Relaxed surfaces of Zn5Se4Te (P3m1)

Miller indices refer to the conventional cell with roughly a = 4.0 Å, c = 33.2 Å. A slab's termination, or an adsorbate's site, needn't be the most stable one. Unless it was free, the lattice is the bulk crystal's, which may come from another functional.

A (11-20) slab (48 Se, 12 Te and 60 Zn atoms), relaxed in r2SCAN+rVV10:
120
Lattice="7.0062 0 0 0 33.2463 0 0 0 24.3725" pbc="T T F"
Te 6.829 23.63 6.569
Te 6.83 30.531 6.572
Se 2.402 20.183 7.04
Se 2.38 27.046 7.022
Se 2.399 0.673 7.077
Se 6.931 3.933 7.077
Se 2.415 7.18 7.095
Se 6.942 10.443 7.096
Se 2.42 13.699 7.095
Se 6.932 16.928 7.078
Zn 1.915 22.468 7.429
Zn 1.895 29.329 7.42
Zn 0.334 25.949 7.559
Zn 0.341 32.838 7.595
Zn 1.952 2.899 7.73
Zn 0.378 6.158 7.736
Zn 1.968 9.412 7.741
Zn 0.384 12.674 7.741
Zn 1.971 15.93 7.738
Zn 0.372 19.159 7.704
Zn 5.907 22.743 8.847
Zn 5.916 29.564 8.823
Te 3.493 23.704 9.038
Te 3.498 30.513 9.045
Zn 5.873 3.146 9.105
Zn 3.481 6.418 9.131
Zn 5.876 9.689 9.134
Zn 3.48 12.951 9.136
Zn 5.867 16.212 9.129
Zn 3.482 19.502 9.102
Zn 3.482 26.366 9.072
Se 5.86 27.101 9.11
Zn 3.48 33.164 9.107
Se 5.841 0.673 9.172
Se 3.531 3.95 9.225
Se 5.82 7.223 9.231
Se 3.533 10.485 9.231
Se 5.822 13.747 9.231
Se 3.529 17.027 9.22
Se 5.837 20.292 9.174
Te 6.976 23.709 11.049
Te 6.981 30.507 11.044
Se 2.348 0.681 11.176
Zn 2.354 3.14 11.233
Se 0.019 3.943 11.156
Zn 7.002 6.402 11.229
Se 2.325 7.216 11.17
Zn 2.353 9.673 11.234
Se 0.027 10.492 11.17
Zn 0 12.95 11.237
Se 2.326 13.771 11.169
Zn 2.348 16.232 11.232
Se 0.016 17.042 11.16
Zn 0.003 19.506 11.211
Se 2.346 20.29 11.16
Zn 2.369 22.738 11.189
Zn 0.016 26.346 11.172
Se 2.37 27.097 11.167
Zn 2.375 29.542 11.193
Zn 0.01 33.138 11.196
Zn 5.857 3.14 13.139
Zn 3.499 6.402 13.143
Zn 5.856 9.673 13.138
Zn 3.503 12.95 13.136
Zn 5.851 16.232 13.14
Se 5.852 0.681 13.197
Se 3.522 3.943 13.216
Se 5.828 7.216 13.202
Se 3.53 10.492 13.202
Se 5.829 13.771 13.204
Se 3.519 17.042 13.213
Zn 3.507 19.506 13.161
Se 5.849 20.29 13.212
Zn 5.872 22.738 13.184
Zn 3.519 26.346 13.2
Se 5.873 27.097 13.206
Zn 5.879 29.542 13.18
Zn 3.513 33.138 13.177
Te 3.473 23.709 13.324
Te 3.478 30.507 13.328
Se 0.028 3.95 15.148
Se 2.317 7.223 15.142
Se 0.03 10.485 15.141
Se 2.319 13.747 15.141
Se 2.338 0.673 15.201
Zn 6.984 6.418 15.242
Zn 2.373 9.689 15.239
Zn 6.983 12.951 15.236
Zn 2.364 16.212 15.243
Se 0.026 17.027 15.152
Se 2.334 20.292 15.199
Zn 2.37 3.146 15.267
Zn 6.985 19.502 15.271
Te 6.996 23.704 15.335
Zn 6.985 26.366 15.301
Se 2.357 27.101 15.263
Te 7.001 30.513 15.327
Zn 6.983 33.164 15.266
Zn 2.404 22.743 15.525
Zn 2.413 29.564 15.55
Zn 5.455 2.899 16.643
Zn 3.881 6.158 16.637
Zn 5.471 9.412 16.632
Zn 3.887 12.674 16.631
Zn 5.474 15.93 16.635
Zn 3.875 19.159 16.668
Zn 3.837 25.949 16.814
Zn 3.844 32.838 16.778
Zn 5.418 22.468 16.944
Zn 5.398 29.329 16.953
Se 5.902 0.673 17.295
Se 3.428 3.933 17.296
Se 5.918 7.18 17.277
Se 3.439 10.443 17.277
Se 5.923 13.699 17.278
Se 3.429 16.928 17.295
Se 5.905 20.183 17.333
Se 5.883 27.046 17.351
Te 3.326 23.63 17.804
Te 3.327 30.531 17.801

A (10-10) slab (24 Se, 6 Te and 30 Zn atoms), relaxed in r2SCAN+rVV10 with the first 20 atoms held:
60
Lattice="4.045 0 0 0 33.2463 0 0 0 22.4339" pbc="T T F"
Se 2.023 3.948 10.633
Zn 2.023 6.399 10.633
Se 2.023 10.43 10.633
Zn 2.023 12.881 10.633
Se 2.023 16.913 10.633
Zn 2.023 19.364 10.633
Te 2.023 23.634 10.633
Zn 2.023 26.262 10.633
Te 2.023 30.533 10.633
Zn 2.023 33.161 10.633
Se 0 0.706 11.801
Zn 0 3.158 11.801
Se 0 7.189 11.801
Zn 0 9.64 11.801
Se 0 13.671 11.801
Zn 0 16.122 11.801
Se 0 20.153 11.801
Zn 0 22.586 11.801
Se 0 27.052 11.801
Zn 0 29.486 11.801
Te 0 23.569 6.683
Te 0 30.364 6.683
Se 0 10.306 7.048
Se 0 3.773 7.059
Se 0 16.862 7.057
Zn 0 25.882 7.691
Zn 0 32.675 7.685
Zn 0 5.98 7.773
Zn 0 12.513 7.763
Zn 0 19.073 7.775
Zn 2.023 22.83 8.126
Zn 2.023 29.648 8.141
Se 2.023 0.634 8.29
Zn 2.023 3.166 8.273
Se 2.023 7.183 8.304
Zn 2.023 9.705 8.264
Se 2.023 13.706 8.311
Zn 2.023 16.23 8.255
Se 2.023 20.276 8.326
Se 2.023 27.088 8.309
Se 0 3.961 14.121
Se 0 10.438 14.122
Se 0 16.908 14.119
Zn 0 6.473 14.173
Zn 0 12.952 14.172
Zn 0 19.427 14.174
Zn 0 26.31 14.175
Zn 0 33.217 14.175
Te 0 23.588 14.272
Te 0 30.504 14.275
Zn 2.023 2.777 14.671
Zn 2.023 9.255 14.676
Zn 2.023 15.728 14.675
Zn 2.023 22.178 14.867
Zn 2.023 29.091 14.862
Se 2.023 0.575 15.389
Se 2.023 7.054 15.399
Se 2.023 13.527 15.4
Se 2.023 19.935 15.426
Se 2.023 26.848 15.415

A (11-21) slab (48 Se, 12 Te and 60 Zn atoms), relaxed in r2SCAN+rVV10 with the first 44 atoms held:
120
Lattice="7.0062 0 0 3.5031 33.3078 0 0 0 26.2131" pbc="T T F"
Zn 5.838 29.308 10.944
Te 3.503 30.354 11.008
Se 2.335 0.459 11.216
Zn 3.503 32.977 11.168
Zn 2.335 2.906 11.364
Se 7.006 3.695 11.412
Zn 7.006 6.141 11.561
Se 2.335 6.93 11.609
Zn 2.335 9.376 11.758
Se 7.006 10.165 11.806
Zn 7.006 12.612 11.955
Se 2.335 13.401 12.003
Zn 2.335 15.847 12.152
Se 7.006 16.636 12.2
Zn 7.006 19.083 12.349
Se 2.335 19.87 12.396
Zn 9.342 22.299 12.544
Te 7.006 23.345 12.608
Zn 7.006 25.968 12.767
Se 9.342 26.756 12.815
Zn 9.342 29.186 12.963
Te 7.006 30.231 13.027
Se 5.838 0.337 13.234
Zn 7.006 32.854 13.186
Zn 5.838 2.783 13.383
Se 3.503 3.572 13.431
Zn 3.503 6.018 13.58
Se 5.838 6.807 13.628
Zn 5.838 9.254 13.777
Se 3.503 10.043 13.825
Zn 3.503 12.489 13.974
Se 5.838 13.278 14.022
Zn 5.838 15.724 14.17
Se 3.503 16.513 14.218
Zn 3.503 18.96 14.367
Se 5.838 19.747 14.415
Zn 5.838 22.176 14.563
Te 3.503 23.222 14.627
Zn 3.503 25.845 14.786
Se 5.838 26.633 14.834
Zn 5.838 29.063 14.982
Te 3.503 30.108 15.046
Zn 3.503 32.732 15.205
Se 2.335 0.214 15.253
Se 2.489 0.666 7.082
Se 6.957 3.849 7.331
Se 2.407 7.133 7.493
Se 6.922 10.386 7.698
Zn 0.406 0.387 7.899
Zn 2.066 2.912 7.856
Se 2.418 13.627 7.907
Zn 7.382 6.08 8.081
Se 6.92 16.853 8.104
Te 6.824 23.588 8.089
Zn 1.952 9.334 8.267
Se 2.4 20.09 8.262
Zn 7.384 12.579 8.474
Te 6.737 30.282 8.591
Zn 1.962 15.821 8.682
Se 9.388 26.985 8.714
Zn 8.932 22.353 8.791
Zn 7.37 19.047 8.868
Zn 7.343 25.859 9.178
Zn 6.837 32.778 9.163
Se 5.648 0.569 9.313
Zn 8.915 29.216 9.337
Zn 5.858 3.075 9.361
Se 3.543 3.863 9.448
Zn 3.464 6.339 9.517
Se 5.822 7.06 9.62
Zn 5.88 9.54 9.711
Se 3.524 10.289 9.82
Zn 3.466 12.764 9.911
Se 5.813 13.534 10.027
Zn 5.863 16.007 10.109
Se 3.526 16.803 10.228
Zn 3.479 19.293 10.286
Zn 5.94 22.567 10.341
Se 5.834 20.074 10.41
Te 3.49 23.459 10.489
Zn 3.442 26.104 10.714
Se 5.816 26.853 10.8
Se 7.022 3.454 15.405
Zn 2.362 2.659 15.45
Zn 6.98 5.901 15.633
Se 2.317 6.7 15.6
Zn 2.366 9.154 15.83
Se 7.027 9.938 15.797
Zn 6.976 12.396 16.027
Se 2.314 13.178 15.994
Zn 2.358 15.64 16.226
Se 7.028 16.444 16.19
Zn 6.992 18.925 16.448
Se 2.338 19.71 16.402
Te 7.002 23.096 16.715
Zn 7.356 32.317 16.742
Zn 5.436 2.271 16.824
Zn 2.43 22.18 16.801
Se 9.389 26.539 16.836
Zn 7.034 25.782 16.856
Zn 3.891 5.548 17.03
Zn 5.459 8.789 17.226
Te 6.979 29.838 17.208
Se 5.924 0.027 17.302
Zn 3.886 12.035 17.422
Zn 9.51 29.055 17.35
Se 3.418 3.295 17.526
Zn 5.464 15.285 17.613
Se 5.929 6.527 17.718
Zn 3.879 18.517 17.819
Se 3.421 9.768 17.917
Se 5.923 13.014 18.111
Se 3.419 16.245 18.309
Zn 5.437 21.802 18.283
Zn 3.87 25.317 18.328
Se 5.913 19.482 18.539
Se 5.956 26.277 18.945
Zn 5.279 28.554 18.852
Te 3.325 22.915 19.136
Te 3.29 29.75 19.647

A (11-22) slab (48 Se, 12 Te and 60 Zn atoms), relaxed in r2SCAN+rVV10 with the first 52 atoms held:
120
Lattice="7.0062 0 0 0 33.4915 0 0 0 27.9965" pbc="T T F"
Zn 2.335 2.646 11.537
Zn 3.503 18.978 11.487
Se 0 3.43 11.632
Se 5.838 19.761 11.582
Zn 0 5.863 11.928
Zn 5.838 22.177 11.876
Se 2.335 6.648 12.024
Te 3.503 23.216 12.002
Zn 2.335 9.081 12.32
Zn 3.503 25.825 12.32
Se 0 9.865 12.415
Se 5.838 26.609 12.415
Zn 0 12.298 12.711
Zn 5.838 29.026 12.709
Se 2.335 13.083 12.807
Te 3.503 30.065 12.836
Zn 2.335 15.516 13.103
Se 0 16.301 13.198
Zn 3.503 32.674 13.153
Se 5.838 33.46 13.249
Zn 5.838 2.402 13.545
Zn 0 18.734 13.494
Se 3.503 3.186 13.64
Se 2.335 19.516 13.59
Zn 3.503 5.619 13.936
Zn 2.335 21.932 13.884
Se 5.838 6.404 14.032
Te 0 22.972 14.01
Zn 5.838 8.836 14.328
Zn 0 25.581 14.328
Se 3.503 9.621 14.423
Se 2.335 26.365 14.423
Zn 3.503 12.054 14.719
Zn 2.335 28.781 14.717
Se 5.838 12.839 14.815
Te 0 29.821 14.843
Zn 5.838 15.271 15.111
Se 3.503 16.056 15.206
Zn 0 32.43 15.161
Se 2.335 33.216 15.256
Zn 3.503 18.489 15.502
Zn 2.335 2.157 15.552
Se 0 2.942 15.648
Se 5.838 19.272 15.597
Zn 0 5.375 15.944
Zn 5.838 21.688 15.891
Se 2.335 6.159 16.039
Te 3.503 22.728 16.018
Zn 2.335 8.592 16.335
Zn 3.503 25.337 16.335
Se 0 9.377 16.431
Se 5.838 26.121 16.431
Se 2.466 0.709 7.038
Se 6.916 3.817 7.549
Zn 0.199 0.458 7.588
Se 2.398 7.069 7.926
Zn 2.047 2.915 7.977
Se 6.921 10.306 8.322
Zn 0.352 6.009 8.444
Se 2.423 13.521 8.716
Zn 1.954 9.232 8.829
Se 6.932 16.745 9.11
Zn 3.371 0.226 9.19
Zn 0.38 12.454 9.227
Se 5.76 0.392 9.422
Se 2.453 19.979 9.524
Zn 5.88 2.884 9.561
Zn 1.965 15.668 9.615
Se 3.541 3.683 9.659
Te 6.788 23.389 9.658
Zn 3.456 6.174 9.906
Se 5.811 6.885 10.046
Zn 0.421 18.888 9.992
Zn 1.936 22.19 10.239
Zn 5.878 9.365 10.29
Se 3.522 10.097 10.434
Se 2.394 26.784 10.368
Te 6.787 30.156 10.413
Zn 3.464 12.57 10.683
Se 5.818 13.318 10.832
Zn 0.35 25.624 10.774
Zn 5.888 15.784 11.072
Zn 1.917 28.973 11.115
Se 3.534 16.529 11.224
Se 2.233 0.179 11.261
Zn 6.982 32.54 11.304
Zn 3.865 31.876 16.672
Zn 6.973 11.827 16.766
Se 2.309 12.609 16.773
Zn 5.89 28.558 16.949
Zn 5.407 1.661 16.971
Te 3.392 29.408 17.038
Zn 2.352 15.058 17.154
Se 0.017 15.857 17.167
Se 5.925 32.894 17.291
Zn 3.918 4.906 17.378
Zn 6.992 18.326 17.579
Se 2.341 19.095 17.576
Se 3.382 2.64 17.689
Zn 5.426 8.132 17.765
Se 5.955 5.855 18.084
Zn 3.88 11.377 18.13
Zn 2.433 21.542 18.123
Te 6.991 22.414 18.102
Zn 6.982 25.082 18.381
Se 2.338 25.815 18.426
Se 3.39 9.086 18.47
Zn 5.457 14.616 18.518
Se 5.914 12.316 18.879
Zn 3.875 17.819 18.922
Te 6.917 29.375 19.149
Se 3.409 15.519 19.272
Zn 2.186 28.183 19.338
Zn 5.423 21.049 19.6
Se 5.914 18.716 19.703
Zn 3.841 24.536 19.856
Zn 5.4 27.746 20.443
Te 3.299 22.08 20.515
Se 5.94 25.407 20.508
Te 3.304 28.495 21.588
